Relaxed structures from a DFT study of Ga on Al's site at the threading mixed (a+c) dislocation in AlN (P63mc)

They can include metastable forms and reference structures, such as a clean host or a free molecule. Learned potentials proposed many of the starting structures, and made any amorphous part.

The defect in the dipole's cell (Al335GaN336), relaxed in r2SCAN:
672
Lattice="18.421 -18.8895 1.8583 18.7425 18.8895 -2.6399 0 0 9.9566" pbc="T T T"
N 22.888 11.659 -1.553
N 16.705 11.744 -1.476
Al 27.486 7.237 -1.412
N 19.826 11.7 -1.433
N 15.295 14.507 -1.374
Al 25.935 9.856 -1.274
N 18.457 14.422 -1.258
N 21.547 14.379 -1.29
Al 24.432 7.211 -1.083
Al 13.502 9.942 -1.142
Al 26.066 4.583 -1.046
Al 15.112 7.204 -0.995
Al 22.871 9.875 -1.005
Al 24.456 12.522 -1.026
N 20.376 17.099 -0.985
N 17.291 17.155 -0.981
Al 18.258 7.216 -0.884
Al 21.365 7.204 -0.912
Al 16.654 9.923 -0.942
Al 19.783 9.898 -0.896
Al 15.139 12.659 -0.937
Al 27.889 2.035 -0.77
Al 16.835 4.515 -0.794
Al 19.958 4.519 -0.767
Al 23.035 4.522 -0.841
Al 18.295 12.603 -0.802
Al 21.4 12.572 -0.83
Al 34.483 0.983 -0.655
Al 31.403 1.252 -0.679
Al 24.845 1.855 -0.67
Al 18.682 1.819 -0.573
Al 21.769 1.82 -0.597
Al 16.942 15.335 -0.614
Al 20.057 15.285 -0.586
Al 29.573 -0.476 -0.522
Al 23.588 -0.877 -0.372
Al 26.653 -0.791 -0.378
N 31.871 4.676 -0.309
Al 18.89 18.01 -0.286
Al 25.453 -3.559 -0.095
Al 9.437 0.451 -0.072
Al 33.413 3.705 -0.1
N 30.464 -4.292 0.016
N 7.095 4.415 -0.013
Ga 28.657 -3.448 0.127
Al 6.546 0.776 0.051
Al 3.487 0.866 0.056
Al 27.191 -6.248 0.201
Al 13.18 -3.684 0.235
N 28.98 4.643 0.325
N 8.838 7.103 0.31
Al 5.428 3.537 0.387
N 10.375 4.271 0.485
N 27.437 7.251 0.468
N 10.41 9.921 0.47
Al 30.37 -6.138 0.572
N 8.714 -4.668 0.629
Al 8.619 3.433 0.604
N 25.896 9.882 0.611
Al 11.768 -6.375 0.708
Al 30.55 3.872 0.723
Al 7.197 6.208 0.705
N 11.967 7.118 0.661
N 7.168 -7.276 0.786
N 26.052 4.56 0.834
N 24.412 7.212 0.804
N 13.523 9.946 0.775
N 32.625 -1.588 0.894
Al 29.017 6.401 0.883
N 15.127 7.193 0.917
N 22.848 9.89 0.887
N 24.408 12.56 0.861
Al 10.256 -9.022 0.974
Al 10.27 -3.88 0.997
N 13.679 4.411 0.969
Al 10.364 6.125 1.049
N 18.268 7.209 1.019
N 21.364 7.202 0.983
Al 27.47 9.008 1.037
N 16.663 9.926 0.965
N 19.776 9.906 1.003
N 15.155 12.673 0.973
Al 32.215 -3.416 1.086
N 27.938 1.955 1.114
N 16.856 4.495 1.114
N 19.975 4.506 1.134
N 23.044 4.508 1.052
N 18.283 12.622 1.101
N 21.368 12.598 1.066
Al 8.741 -6.417 1.199
N 5.813 -4.575 1.16
N 31.422 1.386 1.217
N 24.873 1.824 1.23
Al 11.94 8.974 1.206
N 29.55 -0.532 1.349
N 34.492 1.033 1.25
N 12.501 1.609 1.332
N 15.608 1.761 1.319
N 18.705 1.8 1.329
N 21.793 1.802 1.304
Al 25.98 6.348 1.306
N 20.009 15.32 1.314
N 16.905 15.359 1.291
Al 27.621 3.746 1.389
Al 13.557 6.258 1.424
Al 24.406 8.987 1.367
Al 13.521 11.783 1.371
N 7.788 -1.97 1.495
N 20.529 -0.909 1.54
N 23.612 -0.9 1.528
N 26.674 -0.839 1.517
Al 12.162 3.438 1.545
Al 22.927 6.307 1.544
Al 15.077 9.023 1.465
Al 22.905 11.654 1.535
N 4.716 -1.837 1.598
N 11.319 -1.333 1.633
N 14.354 -0.997 1.638
N 17.443 -0.92 1.574
Al 34.251 -0.802 1.592
Al 24.615 3.634 1.643
Al 16.715 6.314 1.601
Al 19.838 6.312 1.636
Al 18.22 9.014 1.582
Al 21.329 8.991 1.551
Al 16.69 11.728 1.594
Al 19.823 11.689 1.646
N 18.845 18.05 1.612
N 22.321 -14.388 1.71
N 19.204 -14.339 1.723
Al 7.376 -3.751 1.723
N 22.353 -3.618 1.745
Al 31.312 -0.512 1.743
Al 15.323 3.582 1.722
Al 15.259 14.459 1.687
N 19.25 -3.615 1.762
N 25.491 -3.591 1.814
N 9.411 0.483 1.791
Al 18.452 3.613 1.78
Al 21.55 3.611 1.756
N 33.388 3.784 1.77
Al 18.434 14.394 1.815
Al 21.533 14.357 1.793
Al 18.831 -17.981 1.936
N 16.151 -14.27 1.879
N 20.933 -11.685 1.874
N 24.082 -11.734 1.935
N 22.553 -9.018 1.942
N 20.945 -6.316 1.884
N 24.072 -6.319 1.926
N 16.178 -3.636 1.868
N 6.554 0.816 1.941
Al 23.377 0.919 1.945
Al 26.478 0.997 1.883
Al 29.577 1.383 1.91
N 17.836 -11.644 1.971
N 19.433 -8.991 1.962
N 17.847 -6.309 1.966
Al 4.383 -3.646 1.973
Al 14.129 0.832 2.014
N 3.505 0.895 1.955
Al 17.2 0.897 1.996
Al 20.286 0.906 1.981
Al 33.035 2.002 2.022
N 16.345 -8.98 2.132
N 25.699 -9.024 2.067
N 27.223 -6.257 2.111
N 13.154 -3.76 2.103
N 28.69 -3.475 2.082
Al 17.273 17.119 2.093
Al 20.352 17.071 2.09
Al 20.729 -15.298 2.209
N 14.769 -11.608 2.244
N 14.781 -6.342 2.187
Al 19.023 -1.803 2.215
Al 22.108 -1.799 2.193
Al 25.202 -1.761 2.207
Al 28.298 -1.626 2.214
Al 11.171 0.521 2.178
Al 17.661 -15.259 2.288
Al 15.95 -1.825 2.287
Al 9.482 -1.488 2.331
Al 6.335 -1.02 2.274
Al 3.231 -0.926 2.327
N 5.451 3.572 2.294
Al 19.374 -12.581 2.449
Al 22.475 -12.617 2.426
N 13.269 -8.974 2.448
Al 20.822 -4.506 2.385
Al 23.944 -4.495 2.412
Al 12.9 -1.97 2.396
Al 20.986 -9.901 2.515
Al 19.41 -7.199 2.53
Al 22.512 -7.209 2.503
N 30.411 -6.138 2.49
Al 17.745 -4.506 2.458
N 8.632 3.436 2.493
N 30.415 3.71 2.494
Al 16.319 -12.536 2.638
Al 17.903 -9.879 2.62
Al 24.108 -9.928 2.563
Al 25.652 -7.193 2.612
N 11.716 -6.345 2.587
Al 27.121 -4.414 2.574
Al 8.187 1.592 2.648
N 7.226 6.227 2.615
N 11.727 -11.598 2.664
Al 16.348 -7.203 2.695
Al 14.721 -4.552 2.656
Al 5.105 1.741 2.652
Al 2.021 1.8 2.652
Al 27.249 -9.944 2.76
N 10.144 -3.663 2.768
Al 31.96 4.607 2.804
N 28.958 6.364 2.764
Al 14.842 -9.856 2.878
N 10.206 -8.997 2.855
Al 28.804 -7.118 2.879
N 27.423 8.982 2.921
Al 13.297 -12.485 3.034
Al 13.298 -7.21 3.01
N 32.17 -3.431 2.971
Al 7.098 4.375 3.049
N 10.42 6.126 2.972
N 8.687 -6.364 3.078
Al 11.704 -4.556 3.102
Al 30.437 -4.298 3.083
N 11.974 8.963 3.123
N 25.928 6.315 3.193
Al 11.789 -9.855 3.263
N 27.522 3.673 3.253
N 13.584 6.243 3.335
N 24.368 8.97 3.256
N 13.544 11.794 3.289
Al 10.262 -7.249 3.448
N 12.143 3.449 3.438
Al 29.09 4.62 3.441
N 22.887 6.283 3.438
Al 8.809 7.091 3.371
N 15.094 9.021 3.376
N 21.31 8.985 3.447
N 22.888 11.659 3.425
N 34.217 -0.764 3.484
N 24.551 3.593 3.534
N 16.71 6.301 3.506
N 19.814 6.295 3.536
N 18.218 9.013 3.485
Al 10.383 9.916 3.533
N 16.703 11.746 3.503
N 19.825 11.701 3.545
N 7.278 -3.667 3.589
N 31.291 -0.524 3.614
N 15.301 3.561 3.629
Al 10.422 4.298 3.571
Al 27.486 7.237 3.566
N 15.292 14.509 3.604
Al 8.832 -4.627 3.746
N 18.418 3.588 3.684
N 21.503 3.58 3.655
Al 11.949 7.128 3.722
Al 25.935 9.856 3.704
N 18.456 14.423 3.72
N 21.547 14.379 3.689
N 18.846 -17.948 3.837
N 23.327 0.88 3.846
N 26.428 0.954 3.784
N 29.533 1.329 3.799
Al 13.499 9.945 3.836
Al 7.216 -7.258 3.884
N 4.317 -3.601 3.865
N 14.102 0.798 3.909
N 17.164 0.863 3.895
N 20.242 0.872 3.882
N 33.023 2.051 3.902
Al 26.066 4.582 3.932
Al 24.432 7.211 3.895
Al 32.626 -1.653 3.964
Al 13.656 4.453 4.03
Al 15.111 7.205 3.983
Al 16.653 9.924 4.036
Al 22.871 9.875 3.973
Al 24.456 12.522 3.952
Al 15.136 12.661 4.041
N 20.376 17.099 3.993
N 17.291 17.156 3.997
N 20.746 -15.27 4.112
N 18.982 -1.836 4.115
N 22.069 -1.833 4.094
N 25.166 -1.799 4.108
N 28.253 -1.679 4.109
N 11.153 0.552 4.054
Al 23.035 4.522 4.137
Al 18.258 7.216 4.094
Al 21.365 7.204 4.066
Al 19.783 9.898 4.082
Al 21.4 12.572 4.148
N 17.666 -15.227 4.183
N 15.909 -1.864 4.183
N 9.425 -1.383 4.234
N 6.278 -0.967 4.177
N 3.177 -0.881 4.228
Al 27.89 2.034 4.209
Al 16.835 4.515 4.184
Al 19.958 4.519 4.211
Al 18.295 12.604 4.176
N 19.374 -12.56 4.346
N 22.487 -12.594 4.329
Al 5.827 -4.598 4.257
N 20.792 -4.528 4.286
N 23.926 -4.517 4.319
N 12.881 -2.024 4.276
Al 34.482 0.982 4.322
Al 31.401 1.25 4.297
Al 24.846 1.853 4.308
N 20.981 -9.893 4.415
N 19.385 -7.207 4.426
N 22.504 -7.216 4.407
N 17.703 -4.534 4.352
Al 12.502 1.674 4.402
Al 15.592 1.792 4.393
Al 18.683 1.819 4.405
Al 21.77 1.82 4.381
Al 16.942 15.336 4.364
Al 20.057 15.285 4.392
N 16.303 -12.512 4.524
N 17.882 -9.871 4.512
N 24.12 -9.923 4.471
N 25.663 -7.205 4.525
N 14.66 -4.587 4.54
N 27.118 -4.444 4.487
Al 29.572 -0.482 4.46
N 8.137 1.654 4.54
Al 17.362 -17.039 4.564
N 16.306 -7.215 4.584
Al 7.736 -2.045 4.593
Al 20.508 -0.89 4.617
Al 23.59 -0.878 4.606
Al 26.658 -0.797 4.599
N 1.977 1.843 4.552
N 5.063 1.788 4.552
N 27.278 -9.953 4.677
Al 4.686 -1.869 4.675
Al 11.289 -1.214 4.728
Al 14.341 -0.955 4.714
Al 17.426 -0.896 4.652
N 31.872 4.677 4.669
Al 18.89 18.01 4.693
Al 19.243 -14.372 4.805
Al 22.343 -14.417 4.784
N 14.804 -9.861 4.765
N 28.836 -7.133 4.796
Al 19.236 -3.597 4.84
Al 22.331 -3.599 4.818
N 13.253 -12.5 4.912
N 13.242 -7.236 4.894
Al 25.458 -3.561 4.884
Al 9.437 0.451 4.906
Al 33.413 3.705 4.878
Al 16.211 -14.31 4.972
Al 20.948 -11.698 4.952
Al 24.077 -11.747 5.004
Al 19.445 -8.989 5.044
Al 22.548 -9.015 5.016
Al 17.853 -6.296 5.049
Al 20.937 -6.304 4.961
Al 24.054 -6.303 5
N 11.621 -4.635 4.971
N 30.393 -4.281 4.975
Al 16.177 -3.609 4.953
Al 6.546 0.776 5.03
Al 3.487 0.866 5.034
N 7.095 4.415 4.965
Al 17.872 -11.659 5.058
N 11.742 -9.877 5.145
Al 25.679 -9.024 5.134
Al 28.652 -3.456 5.106
Al 16.373 -8.978 5.221
Al 27.194 -6.245 5.179
Al 13.18 -3.684 5.214
Al 14.825 -11.63 5.338
N 10.205 -7.28 5.327
Al 14.802 -6.322 5.281
N 28.98 4.644 5.302
N 8.838 7.104 5.289
Al 5.428 3.537 5.365
N 27.438 7.252 5.446
Al 13.313 -8.986 5.542
Al 30.36 -6.122 5.541
N 10.376 4.271 5.463
N 10.411 9.924 5.45
N 8.714 -4.668 5.607
Al 8.619 3.433 5.582
N 11.967 7.119 5.64
N 25.896 9.882 5.589
Al 11.768 -6.375 5.686
Al 30.551 3.874 5.7
Al 7.197 6.209 5.683
Al 11.787 -11.626 5.763
N 7.168 -7.276 5.765
N 26.052 4.562 5.812
N 24.412 7.213 5.782
N 13.522 9.948 5.753
N 24.408 12.561 5.84
N 32.624 -1.583 5.871
N 13.679 4.411 5.947
Al 29.017 6.402 5.861
N 15.126 7.194 5.896
N 16.662 9.927 5.943
N 22.847 9.89 5.865
Al 10.256 -9.022 5.952
Al 10.27 -3.881 5.975
N 23.044 4.509 6.03
Al 10.364 6.125 6.028
N 18.268 7.21 5.998
N 21.363 7.202 5.962
Al 27.47 9.008 6.015
N 19.776 9.907 5.982
N 21.368 12.598 6.044
N 15.154 12.675 5.951
N 5.813 -4.575 6.138
Al 32.219 -3.407 6.066
N 27.938 1.958 6.092
N 16.855 4.495 6.092
N 19.975 4.506 6.112
N 18.282 12.622 6.079
Al 8.741 -6.417 6.177
N 34.492 1.034 6.229
N 31.423 1.391 6.193
N 24.872 1.826 6.207
Al 11.94 8.975 6.184
N 29.552 -0.519 6.328
N 12.501 1.61 6.31
N 15.608 1.761 6.297
N 18.704 1.8 6.307
N 21.793 1.802 6.282
Al 25.98 6.349 6.284
Al 24.405 8.987 6.346
Al 13.52 11.786 6.348
N 20.009 15.32 6.293
N 16.905 15.36 6.269
Al 27.621 3.748 6.366
Al 13.557 6.258 6.402
Al 15.077 9.023 6.443
N 17.32 -16.996 6.461
N 7.788 -1.97 6.473
N 20.528 -0.908 6.518
N 23.609 -0.899 6.505
N 26.665 -0.83 6.49
Al 12.162 3.438 6.524
Al 22.926 6.307 6.522
Al 21.329 8.991 6.529
Al 22.905 11.654 6.513
N 4.716 -1.836 6.576
N 11.319 -1.333 6.612
N 14.354 -0.997 6.616
N 17.443 -0.92 6.553
Al 34.251 -0.8 6.571
Al 24.615 3.635 6.621
Al 16.714 6.315 6.579
Al 19.838 6.312 6.614
Al 18.22 9.014 6.56
Al 16.69 11.729 6.572
Al 19.823 11.689 6.624
N 18.846 18.051 6.591
N 22.321 -14.388 6.688
N 19.204 -14.339 6.701
Al 7.376 -3.751 6.701
N 19.249 -3.615 6.74
N 22.35 -3.618 6.722
Al 31.312 -0.506 6.722
Al 15.323 3.582 6.7
Al 21.55 3.612 6.734
N 33.388 3.785 6.748
Al 15.261 14.46 6.666
N 16.178 -3.636 6.847
N 25.48 -3.588 6.79
N 9.411 0.483 6.769
Al 18.452 3.613 6.758
Al 18.434 14.394 6.794
Al 21.533 14.357 6.772
Al 18.83 -17.981 6.914
N 16.151 -14.27 6.857
N 20.933 -11.685 6.852
N 24.082 -11.734 6.913
N 17.836 -11.644 6.949
N 19.433 -8.991 6.941
N 22.553 -9.018 6.92
N 17.847 -6.309 6.944
N 20.944 -6.316 6.862
N 24.071 -6.318 6.905
N 6.554 0.816 6.92
N 3.505 0.895 6.933
Al 23.376 0.92 6.923
Al 26.475 1.002 6.86
Al 29.579 1.393 6.89
N 25.698 -9.024 7.045
Al 4.383 -3.646 6.951
N 28.667 -3.463 7.003
Al 14.129 0.832 6.992
Al 17.2 0.897 6.974
Al 20.285 0.906 6.959
Al 33.036 2.004 7
N 16.345 -8.98 7.11
N 27.222 -6.259 7.086
N 13.154 -3.76 7.081
Al 17.273 17.119 7.072
Al 20.352 17.071 7.069
Al 20.729 -15.298 7.188
N 14.769 -11.608 7.222
N 14.781 -6.342 7.165
Al 19.022 -1.803 7.194
Al 22.107 -1.799 7.171
Al 25.199 -1.758 7.185
Al 28.291 -1.617 7.17
Al 11.171 0.521 7.156
Al 17.661 -15.26 7.266
Al 15.95 -1.825 7.265
Al 9.482 -1.488 7.309
Al 6.335 -1.02 7.253
Al 3.231 -0.926 7.305
N 5.451 3.572 7.272
Al 19.374 -12.581 7.428
Al 22.475 -12.617 7.404
N 13.269 -8.974 7.426
Al 17.745 -4.506 7.437
Al 20.82 -4.506 7.364
Al 23.941 -4.494 7.39
Al 12.899 -1.97 7.375
Al 20.986 -9.902 7.494
Al 24.109 -9.928 7.541
Al 19.41 -7.199 7.508
Al 22.512 -7.209 7.481
N 30.409 -6.125 7.467
Al 27.118 -4.407 7.529
N 8.632 3.435 7.471
N 30.415 3.71 7.471
Al 16.319 -12.536 7.616
N 11.727 -11.598 7.643
Al 17.903 -9.879 7.598
Al 25.653 -7.192 7.59
N 11.717 -6.344 7.565
Al 14.721 -4.552 7.634
Al 8.187 1.592 7.627
Al 5.105 1.741 7.631
Al 2.021 1.8 7.631
N 7.226 6.227 7.593
Al 27.25 -9.943 7.738
Al 16.348 -7.203 7.673
N 10.144 -3.663 7.746
N 28.958 6.364 7.742
N 10.206 -8.997 7.833
Al 31.959 4.607 7.782
Al 14.842 -9.856 7.857
Al 28.803 -7.112 7.854
N 32.172 -3.425 7.946
N 27.423 8.983 7.899
Al 13.297 -12.484 8.013
Al 13.298 -7.21 7.988
Al 7.098 4.375 8.027
N 10.42 6.126 7.95
N 8.687 -6.364 8.056
Al 11.704 -4.556 8.08
Al 30.444 -4.292 8.072
N 11.974 8.963 8.101
Al 11.789 -9.855 8.241
N 27.522 3.675 8.231
N 25.927 6.315 8.171
N 24.368 8.97 8.235
N 13.584 6.243 8.313
Al 8.809 7.09 8.349
N 13.55 11.787 8.265
Al 10.262 -7.249 8.426
N 12.143 3.449 8.416
Al 29.091 4.62 8.42
N 22.887 6.283 8.417
N 15.095 9.019 8.353
N 21.31 8.985 8.426
N 34.218 -0.763 8.463
N 24.55 3.594 8.513
Al 10.422 4.298 8.549
N 16.711 6.3 8.484
N 19.814 6.295 8.514
N 18.218 9.013 8.464
Al 10.383 9.916 8.511
N 7.278 -3.667 8.568
N 31.293 -0.521 8.593
N 15.301 3.561 8.607
N 21.502 3.58 8.633
Al 8.832 -4.627 8.724
N 18.418 3.588 8.662
Al 11.949 7.128 8.7
N 18.846 -17.948 8.816
N 4.317 -3.601 8.843
N 23.327 0.881 8.824
N 26.425 0.959 8.762
N 29.537 1.337 8.78
Al 7.216 -7.258 8.862
Al 32.627 -1.65 8.945
N 14.102 0.798 8.887
N 17.164 0.863 8.874
N 20.242 0.872 8.86
N 33.024 2.052 8.881
N 11.153 0.552 9.032
Al 13.656 4.453 9.008
N 20.746 -15.27 9.09
N 18.981 -1.836 9.093
N 22.068 -1.833 9.072
N 25.164 -1.797 9.087
N 28.242 -1.643 9.054
N 17.666 -15.227 9.162
Al 5.827 -4.598 9.235
N 15.909 -1.864 9.162
N 9.425 -1.383 9.212
N 6.278 -0.967 9.156
N 3.177 -0.88 9.206
N 19.374 -12.56 9.324
N 22.487 -12.594 9.307
N 17.703 -4.534 9.331
N 20.791 -4.528 9.264
N 23.923 -4.517 9.298
N 12.88 -2.024 9.254
N 20.981 -9.893 9.394
N 24.119 -9.923 9.449
N 19.385 -7.207 9.404
N 22.504 -7.217 9.385
N 27.088 -4.462 9.44
Al 12.502 1.674 9.381
Al 15.591 1.791 9.371
Al 17.363 -17.038 9.542
N 16.303 -12.511 9.502
N 17.882 -9.871 9.49
N 25.661 -7.208 9.503
N 14.66 -4.587 9.518
N 8.137 1.654 9.518
N 1.977 1.843 9.53
N 5.063 1.788 9.53
N 16.305 -7.215 9.562
Al 7.736 -2.045 9.572
Al 17.426 -0.896 9.63
Al 20.508 -0.89 9.596
N 27.278 -9.952 9.655
N 14.804 -9.861 9.743
Al 4.686 -1.869 9.654
Al 11.289 -1.214 9.707
Al 14.341 -0.955 9.692
Al 19.243 -14.372 9.783
Al 22.343 -14.417 9.762
N 28.838 -7.129 9.775
Al 19.236 -3.597 9.818
Al 22.329 -3.599 9.797
N 13.253 -12.5 9.891
Al 20.948 -11.698 9.93
N 13.242 -7.236 9.873
Al 20.937 -6.304 9.939
N 11.621 -4.635 9.949
Al 16.177 -3.609 9.932
Al 16.211 -14.31 9.95
Al 17.872 -11.658 10.036
Al 24.076 -11.747 9.982
Al 19.444 -8.989 10.022
Al 22.548 -9.015 9.994
Al 17.853 -6.296 10.028
Al 24.053 -6.304 9.977
N 11.742 -9.877 10.123
Al 25.678 -9.026 10.112
Al 16.373 -8.978 10.199
Al 14.825 -11.63 10.316
N 10.205 -7.28 10.306
Al 14.802 -6.322 10.259
Al 13.313 -8.986 10.52
Al 11.787 -11.625 10.741
N 17.321 -16.996 11.439
